Relaxed structures from a DFT study of these cases:
- a single W adatom on TiN(111), with a full layer of NH in the places of the next N
- a 2-atom W cluster on TiN(111), with a full layer of NH in the places of the next N
- a 3-atom W cluster on TiN(111), with a full layer of NH in the places of the next N
- a 4-atom W cluster on TiN(111), with a full layer of NH in the places of the next N
- a 5-atom W cluster on TiN(111), with a full layer of NH in the places of the next N
- a 6-atom W cluster on TiN(111), with a full layer of NH in the places of the next N

They can include metastable forms and reference structures, such as a clean host or a free molecule. Learned potentials proposed many of the starting structures, and made any amorphous part.

A slab (H12N48O12Ti48W4), relaxed in r2SCAN+rVV10 with the first 48 atoms held:
124
Lattice="10.3475 0 0 -5.1737 8.9612 0 0 0 28.9" pbc="T T F"
O 1.725 0 2
O 6.898 0 2
O -0.862 1.494 2
O 4.311 1.494 2
O 1.725 2.987 2
O 6.898 2.987 2
O -0.862 4.481 2
O 4.311 4.481 2
O -3.449 5.974 2
O 1.725 5.974 2
O -0.862 7.468 2
O 4.311 7.468 2
Ti 3.449 0 2.95
Ti 8.623 0 2.95
Ti 0.862 1.494 2.95
Ti 6.036 1.494 2.95
Ti -1.725 2.987 2.95
Ti 3.449 2.987 2.95
Ti 0.862 4.481 2.95
Ti 6.036 4.481 2.95
Ti -1.725 5.974 2.95
Ti 3.449 5.974 2.95
Ti -4.312 7.468 2.95
Ti 0.862 7.468 2.95
N 0 0 4.17
N 5.174 0 4.17
N 2.587 1.494 4.17
N 7.761 1.494 4.17
N 0 2.987 4.17
N 5.174 2.987 4.17
N -2.587 4.481 4.17
N 2.587 4.481 4.17
N 0 5.974 4.17
N 5.174 5.974 4.17
N -2.587 7.468 4.17
N 2.587 7.468 4.17
Ti 1.725 0 5.389
Ti 6.898 0 5.389
Ti -0.862 1.494 5.389
Ti 4.311 1.494 5.389
Ti 1.725 2.987 5.389
Ti 6.898 2.987 5.389
Ti -0.862 4.481 5.389
Ti 4.311 4.481 5.389
Ti -3.449 5.974 5.389
Ti 1.725 5.974 5.389
Ti -0.862 7.468 5.389
Ti 4.311 7.468 5.389
N 3.45 0.003 6.612
N 0.863 1.493 6.606
N 6.034 1.494 6.612
N 3.446 2.991 6.611
N 8.62 2.983 6.611
N 0.859 4.48 6.612
N 6.035 4.481 6.606
N -1.724 5.971 6.612
N 3.451 5.976 6.612
N -4.307 7.467 6.611
N 0.862 7.468 6.624
N 3.451 8.96 6.612
Ti 0.005 0.008 7.824
Ti 5.165 0.014 7.834
Ti 2.576 1.494 7.825
Ti 7.756 1.485 7.836
Ti 0.005 2.977 7.825
Ti 5.178 2.996 7.824
Ti 2.582 4.489 7.835
Ti 7.75 4.48 7.825
Ti -0.008 5.96 7.835
Ti 5.179 5.965 7.825
Ti -2.577 7.468 7.835
Ti 2.603 7.467 7.834
N 6.908 0.016 9.029
N 4.299 1.516 9.041
N -0.875 4.458 9.041
N 1.734 5.958 9.029
N -0.881 7.468 9.029
N 4.337 7.468 9.041
N 1.746 0.01 9.055
N 9.483 1.47 9.055
N 1.705 3 9.055
N 6.879 2.974 9.055
N 4.31 4.504 9.055
N -3.428 5.963 9.055
Ti 0.862 7.467 10.134
Ti 3.447 2.991 10.23
Ti 8.621 2.983 10.231
Ti -4.308 7.468 10.23
Ti 3.458 0.041 10.293
Ti 0.862 1.493 10.301
Ti 5.996 1.506 10.293
Ti 0.822 4.467 10.293
Ti 6.036 4.481 10.301
Ti -1.716 5.933 10.294
Ti 3.48 6.003 10.293
Ti 3.48 8.933 10.293
N 2.578 1.527 11.361
N -0.024 2.963 11.361
N 5.15 3.011 11.361
N 7.752 4.448 11.361
N 5.207 5.983 11.361
N -5.141 8.952 11.361
N 5.128 0.079 11.467
N 7.74 1.458 11.52
N 2.566 4.516 11.52
N -0.046 5.895 11.468
N -2.546 7.468 11.52
N 2.678 7.468 11.467
H 8.095 2.073 12.253
H 2.922 3.901 12.254
H -3.256 7.468 12.253
H 2.622 1.477 12.375
H 5.172 2.949 12.375
H -0.003 3.026 12.376
H -2.552 4.498 12.375
H 5.141 5.997 12.375
H 5.141 8.94 12.375
W 1.619 6.157 12.559
W -0.651 7.468 12.56
W 1.619 8.778 12.559
H 7.012 0.197 14.374
H 1.838 5.778 14.375
H -1.088 7.467 14.375
W 0.862 7.468 14.498

A slab (H12N48O12Ti48W4, net moment 2.2 μB), relaxed in RPBE with the first 48 atoms held:
124
Lattice="10.3475 0 0 -5.1737 8.9612 0 0 0 28.9" pbc="T T F"
O 1.725 0 2
O 6.898 0 2
O -0.862 1.494 2
O 4.311 1.494 2
O 1.725 2.987 2
O 6.898 2.987 2
O -0.862 4.481 2
O 4.311 4.481 2
O -3.449 5.974 2
O 1.725 5.974 2
O -0.862 7.468 2
O 4.311 7.468 2
Ti 3.449 0 2.95
Ti 8.623 0 2.95
Ti 0.862 1.494 2.95
Ti 6.036 1.494 2.95
Ti -1.725 2.987 2.95
Ti 3.449 2.987 2.95
Ti 0.862 4.481 2.95
Ti 6.036 4.481 2.95
Ti -1.725 5.974 2.95
Ti 3.449 5.974 2.95
Ti -4.312 7.468 2.95
Ti 0.862 7.468 2.95
N 0 0 4.17
N 5.174 0 4.17
N 2.587 1.494 4.17
N 7.761 1.494 4.17
N 0 2.987 4.17
N 5.174 2.987 4.17
N -2.587 4.481 4.17
N 2.587 4.481 4.17
N 0 5.974 4.17
N 5.174 5.974 4.17
N -2.587 7.468 4.17
N 2.587 7.468 4.17
Ti 1.725 0 5.389
Ti 6.898 0 5.389
Ti -0.862 1.494 5.389
Ti 4.311 1.494 5.389
Ti 1.725 2.987 5.389
Ti 6.898 2.987 5.389
Ti -0.862 4.481 5.389
Ti 4.311 4.481 5.389
Ti -3.449 5.974 5.389
Ti 1.725 5.974 5.389
Ti -0.862 7.468 5.389
Ti 4.311 7.468 5.389
N 3.444 0.004 6.641
N 0.855 1.497 6.647
N 6.034 1.491 6.64
N -1.719 2.986 6.646
N 3.453 2.992 6.645
N 6.045 4.482 6.64
N -1.718 5.976 6.646
N 3.453 5.97 6.647
N 0.858 7.465 6.648
N 6.033 7.47 6.642
N 3.443 8.958 6.645
N 0.87 4.481 6.652
Ti 5.161 0 7.887
Ti 2.571 1.508 7.886
Ti 7.759 1.488 7.893
Ti -0.002 3.002 7.925
Ti 5.192 2.995 7.887
Ti -2.565 4.481 7.893
Ti 2.598 4.48 7.913
Ti 0.003 5.961 7.921
Ti 5.19 5.967 7.896
Ti -2.59 7.478 7.887
Ti 2.577 7.451 7.897
Ti 5.16 8.96 7.885
N 6.903 0.006 9.116
N -0.87 1.516 9.133
N 4.309 1.493 9.108
N 6.896 2.997 9.114
N 4.313 4.479 9.133
N 6.901 5.964 9.118
N -0.86 7.456 9.124
N 4.312 7.464 9.12
N -3.447 8.956 9.112
N 1.711 3.003 9.154
N -0.841 4.48 9.159
N 1.716 5.955 9.163
Ti 6.043 1.5 10.348
Ti 3.46 2.914 10.313
Ti 8.559 3.018 10.326
Ti 5.955 4.463 10.327
Ti -1.76 5.963 10.295
Ti 8.637 0.013 10.374
Ti 0.92 1.446 10.352
Ti 0.868 4.479 10.373
Ti 3.46 6.025 10.351
Ti -4.302 7.459 10.354
Ti 0.921 7.516 10.358
Ti -1.712 8.944 10.369
N 5.185 0.027 11.469
N 2.612 1.461 11.467
N 7.771 1.497 11.482
N 5.161 2.994 11.487
N 5.197 5.966 11.495
N -2.567 7.467 11.479
N 2.618 7.506 11.474
N -5.161 8.937 11.472
N -0.003 2.829 11.659
N 0.011 6.134 11.675
H -0.801 2.148 11.836
N 2.612 4.509 11.769
N -2.45 4.532 11.856
H -0.818 6.774 11.857
H 3.609 4.256 11.992
H 6.99 4.983 12.142
H 5.188 0.09 12.489
H 2.619 1.508 12.489
H 7.65 1.507 12.498
H 5.228 2.878 12.501
H 5.108 6.084 12.507
H 2.6 7.447 12.495
H -2.682 7.469 12.496
H 5.197 8.882 12.493
W 0.132 3.137 13.642
W 2.087 4.495 13.721
W 0.144 5.81 13.654
W -1.837 4.446 13.803

A slab (H12N48O12Ti48W4, net moment 1.8 μB), relaxed in PBEsol with the first 48 atoms held:
124
Lattice="10.3475 0 0 -5.1737 8.9612 0 0 0 28.9" pbc="T T F"
O 1.725 0 2
O 6.898 0 2
O -0.862 1.494 2
O 4.311 1.494 2
O 1.725 2.987 2
O 6.898 2.987 2
O -0.862 4.481 2
O 4.311 4.481 2
O -3.449 5.974 2
O 1.725 5.974 2
O -0.862 7.468 2
O 4.311 7.468 2
Ti 3.449 0 2.95
Ti 8.623 0 2.95
Ti 0.862 1.494 2.95
Ti 6.036 1.494 2.95
Ti -1.725 2.987 2.95
Ti 3.449 2.987 2.95
Ti 0.862 4.481 2.95
Ti 6.036 4.481 2.95
Ti -1.725 5.974 2.95
Ti 3.449 5.974 2.95
Ti -4.312 7.468 2.95
Ti 0.862 7.468 2.95
N 0 0 4.17
N 5.174 0 4.17
N 2.587 1.494 4.17
N 7.761 1.494 4.17
N 0 2.987 4.17
N 5.174 2.987 4.17
N -2.587 4.481 4.17
N 2.587 4.481 4.17
N 0 5.974 4.17
N 5.174 5.974 4.17
N -2.587 7.468 4.17
N 2.587 7.468 4.17
Ti 1.725 0 5.389
Ti 6.898 0 5.389
Ti -0.862 1.494 5.389
Ti 4.311 1.494 5.389
Ti 1.725 2.987 5.389
Ti 6.898 2.987 5.389
Ti -0.862 4.481 5.389
Ti 4.311 4.481 5.389
Ti -3.449 5.974 5.389
Ti 1.725 5.974 5.389
Ti -0.862 7.468 5.389
Ti 4.311 7.468 5.389
N 3.446 0.004 6.596
N 0.855 1.495 6.601
N 6.035 1.492 6.595
N -1.72 2.985 6.601
N 3.452 2.992 6.599
N 0.87 4.48 6.605
N 6.042 4.482 6.596
N -1.719 5.976 6.599
N 3.453 5.97 6.602
N 0.859 7.466 6.601
N 6.032 7.469 6.596
N 3.444 8.959 6.6
Ti 5.163 0.002 7.814
Ti 2.574 1.506 7.81
Ti 7.758 1.49 7.818
Ti -0.002 2.999 7.843
Ti 5.188 2.992 7.814
Ti -2.57 4.48 7.816
Ti 2.596 4.48 7.836
Ti 0.005 5.962 7.837
Ti 5.187 5.969 7.822
Ti -2.592 7.477 7.809
Ti 2.579 7.453 7.821
Ti 5.161 8.956 7.811
N 6.905 0.011 9.012
N -0.873 1.512 9.023
N 4.313 1.492 9.007
N 1.71 3.005 9.045
N 6.889 2.994 9.008
N -0.84 4.48 9.044
N 4.313 4.478 9.03
N 6.893 5.965 9.009
N -0.859 7.463 9.011
N 4.316 7.466 9.018
N -3.444 8.95 9.006
N 1.717 5.953 9.054
Ti -1.757 5.968 10.142
Ti 8.636 0.007 10.241
Ti 0.923 1.44 10.202
Ti 6.043 1.499 10.222
Ti 3.458 2.913 10.182
Ti 8.555 3.022 10.188
Ti 0.864 4.478 10.237
Ti 5.965 4.46 10.199
Ti 3.463 6.026 10.21
Ti -4.3 7.46 10.225
Ti 0.926 7.52 10.211
Ti -1.712 8.951 10.233
N 5.184 0.019 11.312
N 2.606 1.464 11.31
N 7.782 1.501 11.328
N 5.153 2.995 11.332
N 5.199 5.963 11.343
N -2.556 7.462 11.322
N 2.613 7.497 11.318
N -5.161 8.944 11.315
N -0.026 2.827 11.435
N -0.021 6.138 11.452
H -0.801 2.097 11.626
N -2.482 4.542 11.623
N 2.624 4.498 11.561
H -0.833 6.822 11.653
H 3.636 4.277 11.811
H 6.996 5.08 11.926
H 5.188 0.063 12.337
H 2.596 1.534 12.336
H 5.227 2.88 12.35
H 2.579 7.417 12.343
H -2.664 7.455 12.345
H 5.201 8.892 12.34
H 7.673 1.529 12.351
H 5.082 6.077 12.357
W 0.109 3.154 13.38
W 0.116 5.785 13.391
W -1.844 4.442 13.537
W 2.051 4.49 13.467

A slab (H12N48O12Ti48W4), relaxed in RPBE with the first 48 atoms held:
124
Lattice="10.3475 0 0 -5.1737 8.9612 0 0 0 28.9" pbc="T T F"
O 1.725 0 2
O 6.898 0 2
O -0.862 1.494 2
O 4.311 1.494 2
O 1.725 2.987 2
O 6.898 2.987 2
O -0.862 4.481 2
O 4.311 4.481 2
O -3.449 5.974 2
O 1.725 5.974 2
O -0.862 7.468 2
O 4.311 7.468 2
Ti 3.449 0 2.95
Ti 8.623 0 2.95
Ti 0.862 1.494 2.95
Ti 6.036 1.494 2.95
Ti -1.725 2.987 2.95
Ti 3.449 2.987 2.95
Ti 0.862 4.481 2.95
Ti 6.036 4.481 2.95
Ti -1.725 5.974 2.95
Ti 3.449 5.974 2.95
Ti -4.312 7.468 2.95
Ti 0.862 7.468 2.95
N 0 0 4.17
N 5.174 0 4.17
N 2.587 1.494 4.17
N 7.761 1.494 4.17
N 0 2.987 4.17
N 5.174 2.987 4.17
N -2.587 4.481 4.17
N 2.587 4.481 4.17
N 0 5.974 4.17
N 5.174 5.974 4.17
N -2.587 7.468 4.17
N 2.587 7.468 4.17
Ti 1.725 0 5.389
Ti 6.898 0 5.389
Ti -0.862 1.494 5.389
Ti 4.311 1.494 5.389
Ti 1.725 2.987 5.389
Ti 6.898 2.987 5.389
Ti -0.862 4.481 5.389
Ti 4.311 4.481 5.389
Ti -3.449 5.974 5.389
Ti 1.725 5.974 5.389
Ti -0.862 7.468 5.389
Ti 4.311 7.468 5.389
N 3.442 0.012 6.65
N 0.854 1.492 6.648
N 6.036 1.494 6.645
N 3.455 2.993 6.648
N 8.625 2.979 6.648
N 6.05 4.481 6.65
N -1.722 5.982 6.648
N 3.455 5.969 6.648
N -4.312 7.468 6.645
N 0.854 7.47 6.648
N 3.442 8.949 6.65
N 0.862 4.481 6.652
Ti 5.164 0.009 7.894
Ti 2.565 1.532 7.917
Ti 7.758 1.481 7.894
Ti -0.002 2.984 7.904
Ti 5.186 2.991 7.894
Ti -2.543 4.481 7.917
Ti 2.591 4.481 7.904
Ti -0.002 5.978 7.904
Ti 5.186 5.97 7.894
Ti 2.565 7.429 7.917
Ti -2.59 7.48 7.894
Ti 5.164 8.953 7.894
N 1.717 0.01 9.114
N 4.306 1.505 9.114
N 9.474 1.475 9.127
N 1.714 3.005 9.144
N 6.911 2.986 9.114
N -0.842 4.481 9.143
N 4.334 4.481 9.127
N -3.437 5.976 9.114
N 1.714 5.957 9.143
N -0.873 7.487 9.127
N 4.306 7.456 9.114
N 1.717 8.951 9.114
Ti 0.844 1.436 10.34
Ti 6.036 1.494 10.342
Ti 8.582 2.942 10.34
Ti 3.509 2.974 10.341
Ti 0.862 4.481 10.268
Ti -1.765 6.019 10.341
Ti 3.508 5.987 10.341
Ti -4.312 7.468 10.342
Ti 0.844 7.526 10.341
Ti 3.44 0.017 10.355
Ti 6.055 4.481 10.355
Ti 3.439 8.945 10.355
N 5.164 0.038 11.477
N 7.732 1.466 11.477
N 5.211 2.976 11.477
N 5.211 5.985 11.477
N -2.615 7.495 11.477
N 5.164 8.923 11.477
N -2.586 4.481 11.75
N 2.586 1.495 11.75
N 2.586 7.467 11.75
N -0.18 2.676 11.903
N 2.947 4.481 11.903
N -0.18 6.286 11.903
H 2.985 0.805 12.404
H 6.965 4.481 12.404
H 2.984 8.157 12.404
H 5.255 0.109 12.492
H 7.626 1.51 12.493
H -0.599 1.95 12.526
H 5.227 2.862 12.493
H 3.785 4.481 12.527
H 5.227 6.099 12.493
H -0.599 7.012 12.527
H -2.722 7.451 12.493
H -5.092 8.853 12.493
W 1.667 3.087 12.654
W -0.747 4.481 12.654
W 1.667 5.875 12.654
W 0.862 4.481 14.539

A slab (H12N48O12Ti48W4), relaxed in PBEsol with the first 48 atoms held:
124
Lattice="10.3475 0 0 -5.1737 8.9612 0 0 0 28.9" pbc="T T F"
O 1.725 0 2
O 6.898 0 2
O -0.862 1.494 2
O 4.311 1.494 2
O 1.725 2.987 2
O 6.898 2.987 2
O -0.862 4.481 2
O 4.311 4.481 2
O -3.449 5.974 2
O 1.725 5.974 2
O -0.862 7.468 2
O 4.311 7.468 2
Ti 3.449 0 2.95
Ti 8.623 0 2.95
Ti 0.862 1.494 2.95
Ti 6.036 1.494 2.95
Ti -1.725 2.987 2.95
Ti 3.449 2.987 2.95
Ti 0.862 4.481 2.95
Ti 6.036 4.481 2.95
Ti -1.725 5.974 2.95
Ti 3.449 5.974 2.95
Ti -4.312 7.468 2.95
Ti 0.862 7.468 2.95
N 0 0 4.17
N 5.174 0 4.17
N 2.587 1.494 4.17
N 7.761 1.494 4.17
N 0 2.987 4.17
N 5.174 2.987 4.17
N -2.587 4.481 4.17
N 2.587 4.481 4.17
N 0 5.974 4.17
N 5.174 5.974 4.17
N -2.587 7.468 4.17
N 2.587 7.468 4.17
Ti 1.725 0 5.389
Ti 6.898 0 5.389
Ti -0.862 1.494 5.389
Ti 4.311 1.494 5.389
Ti 1.725 2.987 5.389
Ti 6.898 2.987 5.389
Ti -0.862 4.481 5.389
Ti 4.311 4.481 5.389
Ti -3.449 5.974 5.389
Ti 1.725 5.974 5.389
Ti -0.862 7.468 5.389
Ti 4.311 7.468 5.389
N 3.443 0.011 6.605
N 0.855 1.49 6.604
N 6.036 1.494 6.601
N 3.456 2.992 6.604
N 8.624 2.979 6.604
N 0.862 4.481 6.606
N 6.048 4.481 6.605
N -1.724 5.982 6.604
N 3.456 5.97 6.604
N -4.312 7.468 6.601
N 0.855 7.471 6.604
N 3.443 8.951 6.605
Ti 5.164 0.011 7.822
Ti 2.567 1.527 7.842
Ti 7.756 1.48 7.822
Ti -0.003 2.982 7.824
Ti 5.188 2.991 7.822
Ti -2.548 4.481 7.842
Ti 2.593 4.481 7.824
Ti -0.003 5.98 7.824
Ti 5.188 5.971 7.822
Ti 2.567 7.434 7.842
Ti -2.591 7.482 7.822
Ti 5.164 8.95 7.822
N 1.719 0.004 9.012
N 4.311 1.501 9.012
N 9.473 1.472 9.019
N 1.716 3.002 9.037
N 6.904 2.984 9.012
N -0.846 4.481 9.037
N 4.337 4.481 9.019
N -3.443 5.977 9.012
N 1.716 5.96 9.037
N -0.875 7.49 9.019
N 4.311 7.461 9.012
N 1.719 8.957 9.012
Ti 0.862 4.481 10.122
Ti 3.439 0.018 10.229
Ti 0.845 1.428 10.195
Ti 6.036 1.494 10.217
Ti 8.575 2.94 10.194
Ti 3.515 2.97 10.195
Ti 6.057 4.481 10.229
Ti -1.772 6.022 10.195
Ti 3.514 5.992 10.195
Ti -4.311 7.468 10.217
Ti 0.845 7.533 10.195
Ti 3.439 8.943 10.229
N 5.164 0.028 11.327
N 7.741 1.471 11.327
N 5.203 2.982 11.327
N 5.203 5.98 11.327
N -2.607 7.49 11.327
N 5.164 8.933 11.327
N 2.583 1.5 11.556
N -2.58 4.481 11.556
N 2.583 7.462 11.556
N -0.168 2.697 11.673
N 2.923 4.481 11.673
N -0.168 6.265 11.674
H 2.984 0.807 12.218
H 6.967 4.481 12.218
H 2.983 8.155 12.218
H 5.271 0.084 12.346
H 7.639 1.536 12.346
H -0.598 1.952 12.284
H 5.198 2.861 12.346
H 3.782 4.481 12.285
H 5.198 6.101 12.346
H -0.598 7.01 12.285
H -2.709 7.425 12.346
H -5.076 8.877 12.346
W 1.66 3.099 12.426
W -0.733 4.481 12.427
W 1.66 5.862 12.426
W 0.863 4.481 14.284

A slab (H12N48O12Ti48W5, net moment 2 μB), relaxed in r2SCAN+rVV10 with the first 48 atoms held:
125
Lattice="10.3475 0 0 -5.1737 8.9612 0 0 0 28.9" pbc="T T F"
O 1.725 0 2
O 6.898 0 2
O -0.862 1.494 2
O 4.311 1.494 2
O 1.725 2.987 2
O 6.898 2.987 2
O -0.862 4.481 2
O 4.311 4.481 2
O -3.449 5.974 2
O 1.725 5.974 2
O -0.862 7.468 2
O 4.311 7.468 2
Ti 3.449 0 2.95
Ti 8.623 0 2.95
Ti 0.862 1.494 2.95
Ti 6.036 1.494 2.95
Ti -1.725 2.987 2.95
Ti 3.449 2.987 2.95
Ti 0.862 4.481 2.95
Ti 6.036 4.481 2.95
Ti -1.725 5.974 2.95
Ti 3.449 5.974 2.95
Ti -4.312 7.468 2.95
Ti 0.862 7.468 2.95
N 0 0 4.17
N 5.174 0 4.17
N 2.587 1.494 4.17
N 7.761 1.494 4.17
N 0 2.987 4.17
N 5.174 2.987 4.17
N -2.587 4.481 4.17
N 2.587 4.481 4.17
N 0 5.974 4.17
N 5.174 5.974 4.17
N -2.587 7.468 4.17
N 2.587 7.468 4.17
Ti 1.725 0 5.389
Ti 6.898 0 5.389
Ti -0.862 1.494 5.389
Ti 4.311 1.494 5.389
Ti 1.725 2.987 5.389
Ti 6.898 2.987 5.389
Ti -0.862 4.481 5.389
Ti 4.311 4.481 5.389
Ti -3.449 5.974 5.389
Ti 1.725 5.974 5.389
Ti -0.862 7.468 5.389
Ti 4.311 7.468 5.389
N 3.445 0.01 6.611
N 0.861 1.493 6.608
N 6.032 1.492 6.615
N 3.452 2.985 6.616
N 8.618 2.986 6.614
N 0.865 4.483 6.617
N 6.038 4.478 6.618
N -1.723 5.98 6.615
N 3.455 5.972 6.616
N -4.312 7.469 6.613
N 0.867 7.47 6.611
N 3.444 8.951 6.613
Ti 10.335 0.015 7.847
Ti 7.754 1.481 7.83
Ti 0.001 2.986 7.817
Ti 2.6 4.479 7.845
Ti 0.007 5.981 7.84
Ti 5.187 5.977 7.848
Ti -2.587 7.476 7.838
Ti 2.566 1.506 7.851
Ti 5.176 2.981 7.85
Ti -2.574 4.492 7.864
Ti 2.584 7.446 7.853
Ti -0.013 8.942 7.854
N 4.311 1.498 9.048
N 9.493 1.468 9.036
N -0.871 4.496 9.048
N -0.852 7.485 9.049
N 1.721 0.005 9.051
N 1.714 2.978 9.054
N 6.904 2.994 9.058
N 4.326 4.482 9.073
N -3.436 5.984 9.055
N 1.709 5.975 9.06
N 4.302 7.452 9.054
N 1.713 8.95 9.055
Ti 3.488 0.054 10.233
Ti 8.634 2.861 10.208
Ti 0.864 4.462 10.164
Ti -1.734 6.094 10.209
Ti -4.309 7.489 10.206
Ti 0.855 1.432 10.287
Ti 6.041 1.508 10.286
Ti 3.45 2.986 10.278
Ti 6.014 4.494 10.295
Ti 3.388 5.936 10.273
Ti 0.849 7.522 10.305
Ti 3.439 8.928 10.273
N -2.508 4.45 11.229
N 5.167 0.032 11.372
N 2.58 1.488 11.389
N 7.755 1.483 11.377
N 5.195 3 11.41
N 2.537 4.455 11.383
N 2.572 7.459 11.379
N 5.151 8.925 11.372
H -1.496 4.521 11.483
N 0.008 2.968 11.616
N 5.083 6.003 11.565
N -2.688 7.475 11.602
N 0.023 5.972 11.669
H 4.827 6.981 11.835
H 1.001 3.162 11.869
H 1.006 5.694 11.894
H -2.68 8.451 11.982
H -0.006 0.048 12.389
H 5.166 0.021 12.389
H 7.755 1.354 12.394
H 2.625 1.581 12.403
H 5.055 2.859 12.417
H 2.637 4.437 12.4
H 2.566 7.494 12.396
W 7.491 4.118 13.137
W -0.622 3.21 13.541
W 5.519 5.494 13.462
W -2.815 6.68 13.486
W -0.61 5.558 13.569

A slab (H12N48O12Ti48W5, net moment 0.4 μB), relaxed in r2SCAN+rVV10 with the first 48 atoms held:
125
Lattice="10.3475 0 0 -5.1737 8.9612 0 0 0 28.9" pbc="T T F"
O 1.725 0 2
O 6.898 0 2
O -0.862 1.494 2
O 4.311 1.494 2
O 1.725 2.987 2
O 6.898 2.987 2
O -0.862 4.481 2
O 4.311 4.481 2
O -3.449 5.974 2
O 1.725 5.974 2
O -0.862 7.468 2
O 4.311 7.468 2
Ti 3.449 0 2.95
Ti 8.623 0 2.95
Ti 0.862 1.494 2.95
Ti 6.036 1.494 2.95
Ti -1.725 2.987 2.95
Ti 3.449 2.987 2.95
Ti 0.862 4.481 2.95
Ti 6.036 4.481 2.95
Ti -1.725 5.974 2.95
Ti 3.449 5.974 2.95
Ti -4.312 7.468 2.95
Ti 0.862 7.468 2.95
N 0 0 4.17
N 5.174 0 4.17
N 2.587 1.494 4.17
N 7.761 1.494 4.17
N 0 2.987 4.17
N 5.174 2.987 4.17
N -2.587 4.481 4.17
N 2.587 4.481 4.17
N 0 5.974 4.17
N 5.174 5.974 4.17
N -2.587 7.468 4.17
N 2.587 7.468 4.17
Ti 1.725 0 5.389
Ti 6.898 0 5.389
Ti -0.862 1.494 5.389
Ti 4.311 1.494 5.389
Ti 1.725 2.987 5.389
Ti 6.898 2.987 5.389
Ti -0.862 4.481 5.389
Ti 4.311 4.481 5.389
Ti -3.449 5.974 5.389
Ti 1.725 5.974 5.389
Ti -0.862 7.468 5.389
Ti 4.311 7.468 5.389
N 3.441 0.011 6.615
N 0.851 1.491 6.614
N 6.038 1.491 6.609
N -1.719 2.983 6.617
N 3.45 2.99 6.607
N 0.86 4.481 6.62
N 6.058 4.481 6.617
N -1.719 5.977 6.616
N 3.449 5.971 6.607
N -4.309 7.47 6.609
N 0.851 7.47 6.614
N 3.441 8.951 6.614
Ti 5.163 0.013 7.84
Ti 7.757 1.494 7.817
Ti 5.178 2.986 7.802
Ti 2.606 4.48 7.841
Ti 5.177 5.974 7.802
Ti -2.589 7.465 7.817
Ti 5.162 8.947 7.839
Ti 2.561 1.521 7.854
Ti -0.005 2.971 7.853
Ti -2.52 4.48 7.893
Ti -0.005 5.99 7.853
Ti 2.561 7.44 7.854
N 1.706 0.014 9.048
N 4.31 1.508 9.033
N 1.719 2.996 9.047
N 6.922 2.981 9.046
N 4.348 4.48 9.039
N -3.426 5.98 9.046
N 1.719 5.965 9.046
N 4.309 7.453 9.033
N 1.706 8.946 9.048
N 9.463 1.462 9.062
N -0.84 4.48 9.08
N -0.885 7.499 9.062
Ti 0.882 4.481 10.111
Ti 3.489 2.959 10.219
Ti 6.048 4.481 10.236
Ti 3.49 6.002 10.219
Ti 3.416 0.034 10.257
Ti 0.814 1.471 10.31
Ti 6.036 1.504 10.265
Ti 8.63 2.93 10.318
Ti -1.717 6.03 10.318
Ti 0.814 7.49 10.31
Ti 6.037 7.457 10.265
Ti 3.415 8.927 10.258
N 5.141 0.071 11.349
N 5.141 8.889 11.349
N 7.705 1.443 11.365
N 5.198 2.999 11.35
N 5.198 5.962 11.35
N -2.642 7.517 11.365
N 2.571 1.53 11.543
N -2.558 4.48 11.472
N 2.573 7.431 11.544
N 2.837 4.481 11.61
N -0.261 2.545 11.863
N -0.26 6.414 11.862
H 3.712 4.48 12.165
H 2.972 0.955 12.289
H 7.132 4.481 12.256
H 2.97 8.009 12.29
H 5.223 0.123 12.361
H 7.66 1.488 12.381
H 5.208 2.911 12.364
H 5.208 6.053 12.364
H -2.687 7.476 12.381
H 5.224 8.839 12.361
H -0.635 1.83 12.496
W 1.58 3.139 12.506
W 1.58 5.823 12.505
H -0.635 7.13 12.495
W -0.745 4.48 12.603
W 1.191 4.482 14.595
W -1.146 4.48 14.876
